Relaxed structures: Os(0001) on MoN(0001) (δ-MoN structure)

The metal film is strained to fit the substrate, and the learned potential PET-MAD placed it. DFT then relaxed the substrate's upper half and the film's two nearest planes, with the rest of the film rigid.

The substrate's slab alone (48 Mo and 48 N atoms), relaxed in r2SCAN+rVV10:
96
Lattice="-8.5851 4.9566 0 0 -9.9133 0 0 0 29.7725" pbc="T T F"
N -1.439 -9.08 5.5
N -2.871 -6.617 5.509
N -7.153 -4.122 5.507
N -4.301 -4.123 5.5
N -1.429 -4.122 5.507
N -5.732 -1.66 5.509
N -0.009 -1.66 5.509
N -7.163 0.833 5.5
N -4.291 0.835 5.507
Mo -1.475 -7.459 6.607
Mo -5.726 -4.912 6.609
Mo -0.003 -4.912 6.609
Mo -7.111 -2.505 6.612
Mo -4.337 -2.502 6.607
Mo -1.388 -2.505 6.612
Mo -2.865 0.045 6.609
Mo -7.198 2.454 6.607
Mo -4.25 2.451 6.612
Mo -2.863 -4.957 6.669
Mo -5.725 0 6.669
Mo -0.001 0 6.669
N -8.582 -1.658 7.914
N -2.858 -1.658 7.914
N -5.72 3.298 7.914
N -1.452 -9.073 8.061
N -2.861 -6.61 8.106
N -7.145 -4.136 8.093
N -4.314 -4.116 8.061
N -1.422 -4.136 8.093
N -5.722 -1.653 8.106
N -7.176 0.84 8.061
N -4.283 0.821 8.093
N -8.584 3.303 8.106
Mo -7.264 -2.44 9.449
Mo -1.541 -2.44 9.449
Mo -4.403 2.517 9.449
Mo -0.07 -9.855 9.484
Mo -1.311 -7.408 9.453
Mo -5.675 -5.083 9.457
Mo -2.931 -4.899 9.484
Mo -4.173 -2.451 9.453
Mo -8.537 -0.127 9.457
Mo -2.813 -0.127 9.457
Mo -5.793 0.058 9.484
Mo -7.034 2.506 9.453
N -5.723 -3.304 10.747
N 0 -3.304 10.747
N -2.862 1.652 10.747
N 0 -8.262 10.925
N -4.292 -5.782 10.925
N -1.432 -5.782 10.925
N -2.862 -3.305 10.925
N -7.154 -0.826 10.925
N -4.293 -0.826 10.925
N -1.43 -0.826 10.925
N -5.723 1.651 10.925
N -7.155 4.131 10.925
Mo -1.497 -7.503 12.273
Mo -8.558 -4.97 12.286
Mo -2.834 -4.97 12.286
Mo -5.742 -4.822 12.288
Mo -0.018 -4.822 12.288
Mo -7.106 -2.539 12.268
Mo -4.358 -2.546 12.273
Mo -1.383 -2.539 12.268
Mo -5.696 -0.013 12.286
Mo -2.88 0.134 12.288
Mo -7.22 2.41 12.273
Mo -4.244 2.418 12.268
N -1.416 -9.075 13.704
N -5.732 -6.589 13.673
N -0.009 -6.589 13.673
N -4.278 -4.118 13.704
N -2.87 -1.632 13.673
N -7.14 0.839 13.704
N -7.16 -4.117 13.761
N -1.436 -4.117 13.761
N -4.298 0.839 13.761
Mo -4.27 -7.38 14.991
Mo -7.132 -2.423 14.991
Mo -1.408 -2.423 14.991
Mo -0.019 -9.861 15.108
Mo -1.427 -7.441 15.075
Mo -5.686 -4.937 15.077
Mo -2.881 -4.904 15.108
Mo -4.289 -2.484 15.075
Mo -8.548 0.019 15.077
Mo -2.824 0.019 15.077
Mo -5.743 0.053 15.108
Mo -7.151 2.472 15.075
N -2.868 -6.594 16.066
N -5.73 -1.638 16.066
N -0.007 -1.638 16.066
N -1.425 -9.054 16.213
N -4.287 -4.097 16.213
N -7.148 0.859 16.213

The strained film alone (52 Os atoms), relaxed in r2SCAN+rVV10:
52
Lattice="-8.5851 4.9566 0 0 -9.9133 0 0 0 29.7725" pbc="T T F"
Os -2.552 -7.586 18.588
Os -5.194 -6.823 18.588
Os -0.571 -5.68 18.588
Os -3.213 -4.917 18.588
Os -5.854 -4.154 18.588
Os -8.496 -3.392 18.588
Os -1.232 -3.011 18.588
Os -3.873 -2.248 18.588
Os -6.515 -1.486 18.588
Os -1.892 -0.342 18.588
Os -4.534 0.421 18.588
Os -7.175 1.184 18.588
Os -7.835 3.852 18.588
Os -1.452 -8.73 20.662
Os -2.112 -6.061 20.662
Os -4.754 -5.298 20.662
Os -7.395 -4.536 20.662
Os -0.131 -4.154 20.662
Os -2.773 -3.392 20.662
Os -5.414 -2.629 20.662
Os -8.056 -1.867 20.662
Os -0.791 -1.486 20.662
Os -3.433 -0.723 20.662
Os -6.075 0.04 20.662
Os -4.093 1.946 20.662
Os -6.735 2.709 20.662
Os -2.553 -7.586 22.801
Os -5.195 -6.824 22.801
Os -0.572 -5.68 22.801
Os -3.213 -4.917 22.801
Os -5.855 -4.155 22.801
Os -8.497 -3.392 22.801
Os -1.232 -3.011 22.801
Os -3.874 -2.248 22.801
Os -6.515 -1.486 22.801
Os -1.893 -0.342 22.801
Os -4.534 0.42 22.801
Os -7.176 1.183 22.801
Os -7.836 3.852 22.801
Os -1.452 -8.73 24.956
Os -2.113 -6.061 24.956
Os -4.754 -5.299 24.956
Os -7.396 -4.536 24.956
Os -0.132 -4.155 24.956
Os -2.773 -3.392 24.956
Os -5.415 -2.63 24.956
Os -8.056 -1.867 24.956
Os -0.792 -1.486 24.956
Os -3.434 -0.723 24.956
Os -6.075 0.039 24.956
Os -4.094 1.946 24.956
Os -6.736 2.708 24.956
